Relaxed structures: Ti2W3

Biaxial strain was applied to Ti2W3 in the (0001) plane. Positive strain is tensile. Indices refer to the conventional cell of the ordered crystal (R-3m). On the cubic axes of the simpler crystal in which Ti and W aren't told apart, (0001) is of the type {111}. The atoms and the rest of the lattice relaxed, so that the only stress is the imposed one.

Ti2W3 (R-3m), relaxed in SG4 (VASP):
{"group": "R-3m", "cell": {"a": 4.461, "c": 13.645}, "sites": [["Ti", "6c", 0, 0, 0.2028], ["W", "3a", 0, 0, 0], ["W", "6c", 0, 0, 0.4028]]}

Ti2W3 (R-3m), relaxed in HSE06 (our DFT code):
{"group": "R-3m", "cell": {"a": 4.493, "c": 13.641}, "sites": [["Ti", "6c", 0, 0, 0.2034], ["W", "3a", 0, 0, 0], ["W", "6c", 0, 0, 0.404]]}

Ti2W3 (R-3m), +1% biaxial strain in the (0001) plane, relaxed in r2SCAN (our DFT code):
{"group": "R-3m", "cell": {"a": 4.53, "c": 13.578}, "sites": [["Ti", "6c", 0, 0, 0.2026], ["W", "3a", 0, 0, 0], ["W", "6c", 0, 0, 0.4033]]}

Ti2W3 (R-3m), +1% biaxial strain in the (0001) plane, relaxed in PBEsol (our DFT code):
{"group": "R-3m", "cell": {"a": 4.499, "c": 13.485}, "sites": [["Ti", "6c", 0, 0, 0.2024], ["W", "3a", 0, 0, 0], ["W", "6c", 0, 0, 0.4028]]}

Ti2W3 (R-3m), +1% biaxial strain in the (0001) plane, relaxed in LDA (VASP):
{"group": "R-3m", "cell": {"a": 4.468, "c": 13.388}, "sites": [["Ti", "6c", 0, 0, 0.2023], ["W", "3a", 0, 0, 0], ["W", "6c", 0, 0, 0.4026]]}

Ti2W3 (R-3m), +1% biaxial strain in the (0001) plane, relaxed in HSE06 (our DFT code):
{"group": "R-3m", "cell": {"a": 4.537, "c": 13.499}, "sites": [["Ti", "6c", 0, 0, 0.2024], ["W", "3a", 0, 0, 0], ["W", "6c", 0, 0, 0.404]]}

Ti2W3 (R-3m), +2% biaxial strain in the (0001) plane, relaxed in r2SCAN (our DFT code):
{"group": "R-3m", "cell": {"a": 4.574, "c": 13.438}, "sites": [["Ti", "6c", 0, 0, 0.2018], ["W", "3a", 0, 0, 0], ["W", "6c", 0, 0, 0.4034]]}

Ti2W3 (R-3m), +2% biaxial strain in the (0001) plane, relaxed in PBEsol (our DFT code):
{"group": "R-3m", "cell": {"a": 4.544, "c": 13.355}, "sites": [["Ti", "6c", 0, 0, 0.2019], ["W", "3a", 0, 0, 0], ["W", "6c", 0, 0, 0.4028]]}

Ti2W3 (R-3m), +2% biaxial strain in the (0001) plane, relaxed in LDA (VASP):
{"group": "R-3m", "cell": {"a": 4.512, "c": 13.251}, "sites": [["Ti", "6c", 0, 0, 0.2018], ["W", "3a", 0, 0, 0], ["W", "6c", 0, 0, 0.4025]]}

Ti2W3 (R-3m), +2% biaxial strain in the (0001) plane, relaxed in HSE06 (our DFT code):
{"group": "R-3m", "cell": {"a": 4.582, "c": 13.37}, "sites": [["Ti", "6c", 0, 0, 0.2015], ["W", "3a", 0, 0, 0], ["W", "6c", 0, 0, 0.404]]}

Ti2W3 (R-3m), +3% biaxial strain in the (0001) plane, relaxed in r2SCAN (our DFT code):
{"group": "R-3m", "cell": {"a": 4.619, "c": 13.306}, "sites": [["Ti", "6c", 0, 0, 0.201], ["W", "3a", 0, 0, 0], ["W", "6c", 0, 0, 0.4034]]}

Ti2W3 (R-3m), +3% biaxial strain in the (0001) plane, relaxed in PBEsol (our DFT code):
{"group": "R-3m", "cell": {"a": 4.588, "c": 13.227}, "sites": [["Ti", "6c", 0, 0, 0.2012], ["W", "3a", 0, 0, 0], ["W", "6c", 0, 0, 0.4028]]}

Ti2W3 (R-3m), +3% biaxial strain in the (0001) plane, relaxed in LDA (VASP):
{"group": "R-3m", "cell": {"a": 4.556, "c": 13.123}, "sites": [["Ti", "6c", 0, 0, 0.2011], ["W", "3a", 0, 0, 0], ["W", "6c", 0, 0, 0.4024]]}

Ti2W3 (R-3m), +3% biaxial strain in the (0001) plane, relaxed in SG4 (VASP):
{"group": "R-3m", "cell": {"a": 4.594, "c": 13.262}, "sites": [["Ti", "6c", 0, 0, 0.2011], ["W", "3a", 0, 0, 0], ["W", "6c", 0, 0, 0.4027]]}

Ti2W3 (R-3m), +3% biaxial strain in the (0001) plane, relaxed in HSE06 (our DFT code):
{"group": "R-3m", "cell": {"a": 4.627, "c": 13.236}, "sites": [["Ti", "6c", 0, 0, 0.2001], ["W", "3a", 0, 0, 0], ["W", "6c", 0, 0, 0.4039]]}

Ti2W3 (R-3m), +3% biaxial strain in the (0001) plane, other dimensions held, relaxed in r2SCAN (our DFT code):
{"group": "R-3m", "cell": {"a": 4.619, "c": 13.725}, "sites": [["Ti", "6c", 0, 0, 0.2026], ["W", "3a", 0, 0, 0], ["W", "6c", 0, 0, 0.4039]]}

Ti2W3 (R-3m), +3% biaxial strain in the (0001) plane, other dimensions held, relaxed in PBEsol (our DFT code):
{"group": "R-3m", "cell": {"a": 4.588, "c": 13.625}, "sites": [["Ti", "6c", 0, 0, 0.2026], ["W", "3a", 0, 0, 0], ["W", "6c", 0, 0, 0.4032]]}

Ti2W3 (R-3m), +3% biaxial strain in the (0001) plane, other dimensions held, relaxed in LDA (VASP):
{"group": "R-3m", "cell": {"a": 4.556, "c": 13.537}, "sites": [["Ti", "6c", 0, 0, 0.2026], ["W", "3a", 0, 0, 0], ["W", "6c", 0, 0, 0.403]]}

Ti2W3 (R-3m), +3% biaxial strain in the (0001) plane, other dimensions held, relaxed in HSE06 (our DFT code):
{"group": "R-3m", "cell": {"a": 4.627, "c": 13.648}, "sites": [["Ti", "6c", 0, 0, 0.2023], ["W", "3a", 0, 0, 0], ["W", "6c", 0, 0, 0.4045]]}
